Relaxed surfaces of AcBa2AlO5 (I4/mcm)

Miller indices refer to the conventional cell with roughly a = 7.2 Å, c = 11.3 Å. A slab's termination, or an adsorbate's site, needn't be the most stable one. Unless it was free, the lattice is the bulk crystal's, which may come from another functional.

A (101) slab (4 Ac, 4 Al, 8 Ba and 20 O atoms), relaxed in r2SCAN with the first 15 atoms held:
36
Lattice="7.01 0 0 -3.505 6.8404 0 0 0 27.731" pbc="T T F"
Ba 2.303 4.429 11.942
O 1.01 2.13 12.076
Al 0 0.726 12.415
Ac 3.505 0.726 12.415
O -2.495 6.163 12.754
Ba -1.202 3.864 12.888
O 6 1.095 13.811
O 3.505 3.249 13.92
O 1.01 5.402 14.029
Ba 1.202 2.633 14.952
O 2.495 0.334 15.086
Al 0 5.771 15.425
Ac 3.505 5.771 15.425
O -1.01 4.367 15.763
Ba 4.707 2.068 15.898
O 0.153 0.25 8.266
O 5.191 2.831 8.671
Ba 1.424 6.334 8.782
O 2.447 3.839 9.289
Ac 0.4 2.177 9.427
Ba -2 5.452 9.471
Al 3.702 2.591 9.564
O 2.871 1.035 9.655
O 5.996 0.356 11.054
O -0.031 5.368 11.143
O 4.238 2.847 11.245
O 2.696 3.671 16.869
O 0.819 6.208 17
O 0.059 1.742 17.481
Ba 2.295 0.962 18.035
Ac -0.238 4.034 18.184
O -2.641 5.561 18.289
Al 3.362 4.063 18.47
O 4.465 2.699 18.81
Ba 5.738 0.192 19.091
O 1.88 4.419 19.388

A (102) slab (10 Ac, 10 Al, 20 Ba and 50 O atoms), relaxed in r2SCAN with the first 30 atoms held:
90
Lattice="7.01 0 0 0 18.2918 0 0 0 27.6845" pbc="T T F"
O 6 4.41 11.733
O 1.01 13.556 11.733
O 2.495 0.398 12.402
Ba 4.707 6.625 12.363
O 4.515 9.544 12.402
Ba 2.303 15.77 12.363
O 1.01 2.861 13.031
O 6 12.007 13.031
Ba 1.202 5.781 13.07
Ba 5.808 14.926 13.07
O 2.495 7.995 13.7
O 4.515 17.141 13.7
Ac 0 0.286 13.842
Al 3.505 0.286 13.842
O 3.505 4.859 13.842
Ac 0 9.432 13.842
Al 3.505 9.432 13.842
O 3.505 14.005 13.842
O 4.515 1.723 13.984
O 2.495 10.869 13.984
Ba 5.808 3.938 14.614
Ba 1.202 13.084 14.614
O 6 6.857 14.654
O 1.01 16.003 14.654
O 2.495 0.175 15.282
Ba 2.303 3.094 15.321
O 4.515 9.321 15.282
Ba 4.707 12.24 15.321
O 1.01 5.309 15.951
O 6 14.455 15.951
Ba 5.237 2.503 8.295
Ba 1.773 11.649 8.295
O 4.596 4.715 8.594
O 2.414 13.861 8.594
O 1.921 6.54 8.678
O 5.089 15.685 8.678
Al 3.434 5.862 9.31
Al 3.576 15.008 9.31
Ac 6.905 5.646 9.595
Ac 0.105 14.792 9.595
O 4.577 7.177 9.739
O 2.433 16.323 9.739
O 3.626 1.618 9.778
O 3.384 10.764 9.778
O 0.423 3.068 9.855
O 6.587 12.214 9.855
Ba 1.347 0.359 10.042
Ba 5.663 9.505 10.042
Ba 2.298 8.525 10.684
Ba 4.712 17.67 10.684
O 2.801 5.236 10.902
O 4.209 14.382 10.902
O 0.086 7.409 11.346
O 6.925 16.555 11.346
O 6.202 1.316 11.625
Al 6.944 2.904 11.553
O 0.808 10.462 11.625
Al 0.066 12.05 11.553
Ac 3.478 3.018 11.767
Ac 3.532 12.164 11.767
Ac 3.532 6.701 15.918
Ac 3.478 15.847 15.918
Al 0.066 6.814 16.131
O 0.808 8.403 16.059
Al 6.944 15.96 16.131
O 6.202 17.549 16.059
O 6.925 2.31 16.338
O 0.086 11.456 16.338
O 4.209 4.483 16.783
O 2.801 13.629 16.783
Ba 4.712 1.194 17.001
Ba 2.298 10.34 17.001
Ba 1.347 0.214 17.643
Ba 5.663 9.359 17.643
O 6.587 6.651 17.829
O 0.423 15.797 17.829
O 2.433 2.542 17.946
O 3.384 8.101 17.906
O 4.577 11.688 17.946
O 3.626 17.247 17.906
Ac 0.105 4.072 18.09
Ac 6.905 13.218 18.09
Al 3.576 3.857 18.374
Al 3.434 13.003 18.374
O 5.089 3.179 19.006
O 1.921 12.325 19.006
O 2.414 5.004 19.091
O 4.596 14.15 19.091
Ba 1.773 7.215 19.39
Ba 5.237 16.361 19.39

A (112) slab (6 Ac, 6 Al, 12 Ba and 30 O atoms), relaxed in r2SCAN with the first 24 atoms held:
54
Lattice="7.6861 0 0 0 9.9137 0 0 0 27.165" pbc="T T F"
O 3.711 2.478 11.552
Ac 2.245 0 11.688
Ba 6.088 0.779 11.688
Ba 6.088 4.178 11.688
Ac 2.245 4.957 11.688
O 0.779 2.478 11.825
O 7.544 6.007 12.917
O 7.544 8.864 12.917
Ba 4.992 7.435 12.987
O 2.356 7.435 13.156
O 4.489 0 13.582
Al 0.646 2.478 13.582
O 4.489 4.957 13.582
Al 0.646 7.435 13.582
O 6.622 2.478 14.009
O 1.435 1.05 14.248
Ba 3.987 2.478 14.178
O 1.435 3.907 14.248
O 0.514 7.435 15.34
Ac 6.734 0 15.477
Ac 6.734 4.957 15.477
Ba 2.891 5.735 15.477
Ba 2.891 9.135 15.477
O 5.268 7.435 15.613
Ba 2.064 9.098 8.05
O 4.108 7.327 8.228
Ac 4.865 5.002 8.362
Ba 0.433 2.549 9.149
O 2.787 1.118 9.207
O 6.998 5.165 9.249
O 5.364 2.747 9.295
O 2.786 3.944 9.357
O 0.282 9.887 9.746
Al 3.699 2.465 9.797
Al 3.761 7.46 9.944
O 2.026 7.536 10.179
Ba 7.152 7.558 10.235
O 4.4 5.959 10.639
O 4.457 8.822 10.767
O 4.522 1.092 16.398
O 4.578 3.955 16.526
Ba 1.827 2.355 16.93
O 6.953 2.378 16.986
Al 5.218 2.454 17.221
O 1.01 0.027 17.419
Al 5.279 7.448 17.368
O 6.192 5.97 17.808
O 1.98 4.748 17.916
O 3.615 7.167 17.87
Ba 0.86 7.364 18.016
O 6.192 8.796 17.958
Ac 4.114 4.912 18.803
O 4.871 2.586 18.937
Ba 6.915 0.816 19.115
